Relaxed structures from a DFT study of SiH(CH3)2 adsorbed on Mo(110)

They can include metastable forms and reference structures, such as a clean host or a free molecule. Learned potentials proposed many of the starting structures, and made any amorphous part.

A slab (C2H7Mo64Si), relaxed in rev-vdW-DF2 with the first 32 atoms held:
74
Lattice="10.9074 0 0 -3.6358 10.2836 0 0 0 25" pbc="T T F"
Mo 0 0 6
Mo 2.727 0 6
Mo 5.454 0 6
Mo 8.181 0 6
Mo -0.909 2.571 6
Mo 1.818 2.571 6
Mo 4.545 2.571 6
Mo 7.272 2.571 6
Mo -1.818 5.142 6
Mo 0.909 5.142 6
Mo 3.636 5.142 6
Mo 6.363 5.142 6
Mo -2.727 7.713 6
Mo 0 7.713 6
Mo 2.727 7.713 6
Mo 5.454 7.713 6
Mo 0.909 1.285 8.226
Mo 3.636 1.285 8.226
Mo 6.363 1.285 8.226
Mo 9.089 1.285 8.226
Mo 0 3.856 8.226
Mo 2.727 3.856 8.226
Mo 5.454 3.856 8.226
Mo 8.181 3.856 8.226
Mo -0.909 6.427 8.226
Mo 1.818 6.427 8.226
Mo 4.545 6.427 8.226
Mo 7.272 6.427 8.226
Mo -1.818 8.998 8.226
Mo 0.909 8.998 8.226
Mo 3.636 8.998 8.226
Mo 6.363 8.998 8.226
Mo 2.72 7.697 10.444
Mo 8.179 0.014 10.464
Mo 10.9 0.005 10.47
Mo -0.911 2.575 10.466
Mo 1.817 2.571 10.465
Mo 4.548 2.572 10.456
Mo 7.279 2.576 10.466
Mo -1.819 5.146 10.463
Mo 0.904 5.14 10.471
Mo 3.638 5.141 10.465
Mo 6.363 5.144 10.457
Mo -2.725 7.714 10.454
Mo -0.002 7.713 10.465
Mo 5.448 7.715 10.468
Mo -0.904 10.282 10.452
Mo 1.819 10.27 10.46
Mo 0.934 1.289 12.574
Mo 3.651 1.288 12.604
Mo 6.336 1.326 12.616
Mo 0.004 3.867 12.606
Mo 2.725 3.858 12.599
Mo 5.448 3.872 12.61
Mo 8.172 3.877 12.599
Mo -0.911 6.432 12.603
Mo 1.815 6.425 12.598
Mo 4.551 6.413 12.606
Mo 7.272 6.425 12.607
Mo -1.813 9.001 12.608
Mo 0.891 9.011 12.593
Mo 6.41 8.966 12.576
Mo 9.079 1.3 12.699
Mo 3.655 8.981 12.658
H 3.941 8.959 14.531
H 10.021 1.211 14.642
Si 7.471 0.319 14.703
C 9.217 0.815 15.333
H 6.054 10.22 15.801
H 5.39 0.022 16.046
H 9.091 1.614 16.08
C 6.381 0.454 16.242
H 6.25 1.512 16.515
H 3.207 10.21 17.092

A slab (C2H7Mo64Si), relaxed in rev-vdW-DF2 with the first 32 atoms held:
74
Lattice="10.9074 0 0 -3.6358 10.2836 0 0 0 25" pbc="T T F"
Mo 0 0 6
Mo 2.727 0 6
Mo 5.454 0 6
Mo 8.181 0 6
Mo -0.909 2.571 6
Mo 1.818 2.571 6
Mo 4.545 2.571 6
Mo 7.272 2.571 6
Mo -1.818 5.142 6
Mo 0.909 5.142 6
Mo 3.636 5.142 6
Mo 6.363 5.142 6
Mo -2.727 7.713 6
Mo 0 7.713 6
Mo 2.727 7.713 6
Mo 5.454 7.713 6
Mo 0.909 1.285 8.226
Mo 3.636 1.285 8.226
Mo 6.363 1.285 8.226
Mo 9.089 1.285 8.226
Mo 0 3.856 8.226
Mo 2.727 3.856 8.226
Mo 5.454 3.856 8.226
Mo 8.181 3.856 8.226
Mo -0.909 6.427 8.226
Mo 1.818 6.427 8.226
Mo 4.545 6.427 8.226
Mo 7.272 6.427 8.226
Mo -1.818 8.998 8.226
Mo 0.909 8.998 8.226
Mo 3.636 8.998 8.226
Mo 6.363 8.998 8.226
Mo -0.922 10.272 10.445
Mo -0.001 0.002 10.465
Mo 8.18 0.003 10.456
Mo -0.908 2.572 10.457
Mo 1.822 2.566 10.468
Mo 4.558 2.573 10.464
Mo 7.274 2.58 10.466
Mo -1.813 5.142 10.463
Mo 0.909 5.144 10.454
Mo 3.643 5.137 10.47
Mo 6.367 5.142 10.466
Mo 0.001 7.711 10.465
Mo 2.724 7.717 10.452
Mo 5.453 7.712 10.465
Mo 8.181 7.707 10.471
Mo 1.804 10.28 10.46
Mo 0.893 1.286 12.606
Mo 6.409 1.274 12.615
Mo 9.106 1.285 12.61
Mo -0.003 3.857 12.607
Mo 2.68 3.89 12.575
Mo 8.203 3.855 12.599
Mo -0.904 6.427 12.603
Mo 1.819 6.433 12.608
Mo 7.28 6.434 12.606
Mo 4.539 6.452 12.574
Mo -1.82 8.995 12.598
Mo 0.927 8.985 12.593
Mo 3.633 9.013 12.604
Mo 6.364 8.997 12.599
Mo 3.613 1.297 12.658
Mo 5.471 3.852 12.699
H 3.499 1.557 14.532
H 5.066 4.717 14.638
Si 5.081 2.013 14.702
C 4.96 3.825 15.329
H 3.973 3.976 15.794
H 5.754 3.974 16.077
H 1.874 10.245 16.055
C 5.576 1.041 16.246
H 6.615 1.281 16.52
H 4.92 1.3 17.093

A slab (C2H7Mo64Si), relaxed in rev-vdW-DF2 with the first 32 atoms held:
74
Lattice="10.9074 0 0 -3.6358 10.2836 0 0 0 25" pbc="T T F"
Mo 0 0 6
Mo 2.727 0 6
Mo 5.454 0 6
Mo 8.181 0 6
Mo -0.909 2.571 6
Mo 1.818 2.571 6
Mo 4.545 2.571 6
Mo 7.272 2.571 6
Mo -1.818 5.142 6
Mo 0.909 5.142 6
Mo 3.636 5.142 6
Mo 6.363 5.142 6
Mo -2.727 7.713 6
Mo 0 7.713 6
Mo 2.727 7.713 6
Mo 5.454 7.713 6
Mo 0.909 1.285 8.226
Mo 3.636 1.285 8.226
Mo 6.363 1.285 8.226
Mo 9.089 1.285 8.226
Mo 0 3.856 8.226
Mo 2.727 3.856 8.226
Mo 5.454 3.856 8.226
Mo 8.181 3.856 8.226
Mo -0.909 6.427 8.226
Mo 1.818 6.427 8.226
Mo 4.545 6.427 8.226
Mo 7.272 6.427 8.226
Mo -1.818 8.998 8.226
Mo 0.909 8.998 8.226
Mo 3.636 8.998 8.226
Mo 6.363 8.998 8.226
Mo 4.554 2.596 10.436
Mo 8.164 7.698 10.44
Mo 2.739 -0.001 10.455
Mo 5.45 0.006 10.477
Mo 8.184 0 10.459
Mo -0.906 2.57 10.463
Mo 1.821 2.57 10.465
Mo 7.271 2.568 10.467
Mo -1.815 5.142 10.468
Mo 0.91 5.144 10.46
Mo 3.637 5.142 10.456
Mo 6.367 5.148 10.465
Mo -0.011 7.725 10.479
Mo 2.719 7.721 10.466
Mo 5.452 7.712 10.458
Mo -3.626 10.278 10.466
Mo 0.89 1.313 12.608
Mo 3.633 1.302 12.608
Mo 6.375 1.286 12.607
Mo 9.093 1.29 12.604
Mo 2.721 3.842 12.609
Mo 5.438 3.842 12.597
Mo -0.002 3.856 12.607
Mo 8.175 3.857 12.604
Mo -0.907 6.405 12.592
Mo 1.824 6.403 12.583
Mo 4.544 6.42 12.597
Mo 7.269 6.423 12.593
Mo -1.853 8.995 12.65
Mo 3.679 9.001 12.593
Mo 6.343 9.002 12.606
Mo 0.955 8.99 12.691
H -1.818 8.981 14.517
Si -0.554 10.06 14.646
H 1.556 8.363 14.706
C 0.816 8.903 15.364
H 1.56 1.286 15.928
H 0.327 8.1 15.937
H 1.447 9.52 16.024
C 2.487 0.742 16.16
H 3.249 1.476 16.461
H 2.301 0.055 17.001

A slab (C2H7Mo64Si), relaxed in rev-vdW-DF2 with the first 32 atoms held:
74
Lattice="10.9074 0 0 -3.6358 10.2836 0 0 0 25" pbc="T T F"
Mo 0 0 6
Mo 2.727 0 6
Mo 5.454 0 6
Mo 8.181 0 6
Mo -0.909 2.571 6
Mo 1.818 2.571 6
Mo 4.545 2.571 6
Mo 7.272 2.571 6
Mo -1.818 5.142 6
Mo 0.909 5.142 6
Mo 3.636 5.142 6
Mo 6.363 5.142 6
Mo -2.727 7.713 6
Mo 0 7.713 6
Mo 2.727 7.713 6
Mo 5.454 7.713 6
Mo 0.909 1.285 8.226
Mo 3.636 1.285 8.226
Mo 6.363 1.285 8.226
Mo 9.089 1.285 8.226
Mo 0 3.856 8.226
Mo 2.727 3.856 8.226
Mo 5.454 3.856 8.226
Mo 8.181 3.856 8.226
Mo -0.909 6.427 8.226
Mo 1.818 6.427 8.226
Mo 4.545 6.427 8.226
Mo 7.272 6.427 8.226
Mo -1.818 8.998 8.226
Mo 0.909 8.998 8.226
Mo 3.636 8.998 8.226
Mo 6.363 8.998 8.226
Mo 1.826 2.591 10.44
Mo 5.433 7.696 10.437
Mo 2.712 0.006 10.479
Mo -0.9 2.563 10.466
Mo 4.546 2.568 10.468
Mo 7.273 2.568 10.463
Mo -1.817 5.139 10.459
Mo 0.909 5.144 10.458
Mo 3.632 5.136 10.466
Mo 6.366 5.144 10.467
Mo -0.011 7.717 10.466
Mo 2.728 7.712 10.456
Mo 8.174 7.714 10.476
Mo -3.631 10.272 10.455
Mo 1.816 10.282 10.46
Mo 4.547 10.281 10.465
Mo 0.901 1.321 12.649
Mo 3.658 1.292 12.592
Mo 6.363 1.288 12.607
Mo 9.058 1.293 12.609
Mo -0.01 3.874 12.606
Mo 2.73 3.861 12.593
Mo 5.452 3.861 12.604
Mo 8.178 3.852 12.604
Mo -0.896 6.385 12.593
Mo 1.824 6.431 12.597
Mo 4.553 6.448 12.597
Mo 7.276 6.415 12.606
Mo 0.934 9 12.583
Mo 3.648 9.009 12.609
Mo 6.346 8.996 12.608
Mo -1.795 8.957 12.69
H 0.935 1.291 14.515
Si -3.307 10.027 14.647
H -1.013 8.585 14.707
C -1.763 9.115 15.363
H 9.316 0.689 15.933
H -1.16 9.841 15.932
H -2.139 8.322 16.028
C 6.501 10.28 16.165
H 6.064 9.319 16.475
H 10.729 0.404 17

A slab (C2H7Mo64Si), relaxed in rev-vdW-DF2 with the first 32 atoms held:
74
Lattice="10.9074 0 0 -3.6358 10.2836 0 0 0 25" pbc="T T F"
Mo 0 0 6
Mo 2.727 0 6
Mo 5.454 0 6
Mo 8.181 0 6
Mo -0.909 2.571 6
Mo 1.818 2.571 6
Mo 4.545 2.571 6
Mo 7.272 2.571 6
Mo -1.818 5.142 6
Mo 0.909 5.142 6
Mo 3.636 5.142 6
Mo 6.363 5.142 6
Mo -2.727 7.713 6
Mo 0 7.713 6
Mo 2.727 7.713 6
Mo 5.454 7.713 6
Mo 0.909 1.285 8.226
Mo 3.636 1.285 8.226
Mo 6.363 1.285 8.226
Mo 9.089 1.285 8.226
Mo 0 3.856 8.226
Mo 2.727 3.856 8.226
Mo 5.454 3.856 8.226
Mo 8.181 3.856 8.226
Mo -0.909 6.427 8.226
Mo 1.818 6.427 8.226
Mo 4.545 6.427 8.226
Mo 7.272 6.427 8.226
Mo -1.818 8.998 8.226
Mo 0.909 8.998 8.226
Mo 3.636 8.998 8.226
Mo 6.363 8.998 8.226
Mo 3.644 5.162 10.44
Mo 7.251 10.267 10.437
Mo 2.72 0.001 10.476
Mo 5.443 0.004 10.466
Mo -0.907 2.569 10.464
Mo 1.823 2.559 10.455
Mo 4.529 2.577 10.479
Mo 7.27 2.569 10.46
Mo -1.816 5.139 10.463
Mo 0.918 5.134 10.466
Mo 6.363 5.139 10.468
Mo -2.724 7.715 10.467
Mo 0.001 7.71 10.459
Mo 2.726 7.715 10.457
Mo 5.45 7.707 10.466
Mo 4.545 10.282 10.456
Mo 0.891 1.282 12.607
Mo 6.387 1.287 12.583
Mo 9.101 1.296 12.609
Mo -0.032 3.865 12.608
Mo 2.718 3.891 12.65
Mo 5.476 3.862 12.592
Mo 8.181 3.859 12.607
Mo -0.912 6.423 12.604
Mo 1.808 6.445 12.606
Mo 4.548 6.431 12.593
Mo 7.27 6.432 12.604
Mo -1.813 8.986 12.606
Mo 0.922 8.956 12.594
Mo 3.642 9.002 12.597
Mo 6.371 9.018 12.597
Mo 3.659 1.244 12.691
H 2.751 3.86 14.518
Si 2.147 2.311 14.646
H 4.44 0.873 14.712
C 3.688 1.399 15.367
H 4.286 2.125 15.94
H 0.212 3.239 15.922
H 3.31 0.604 16.029
C 1.039 2.555 16.16
H 0.609 1.591 16.468
H 1.622 2.971 16.997
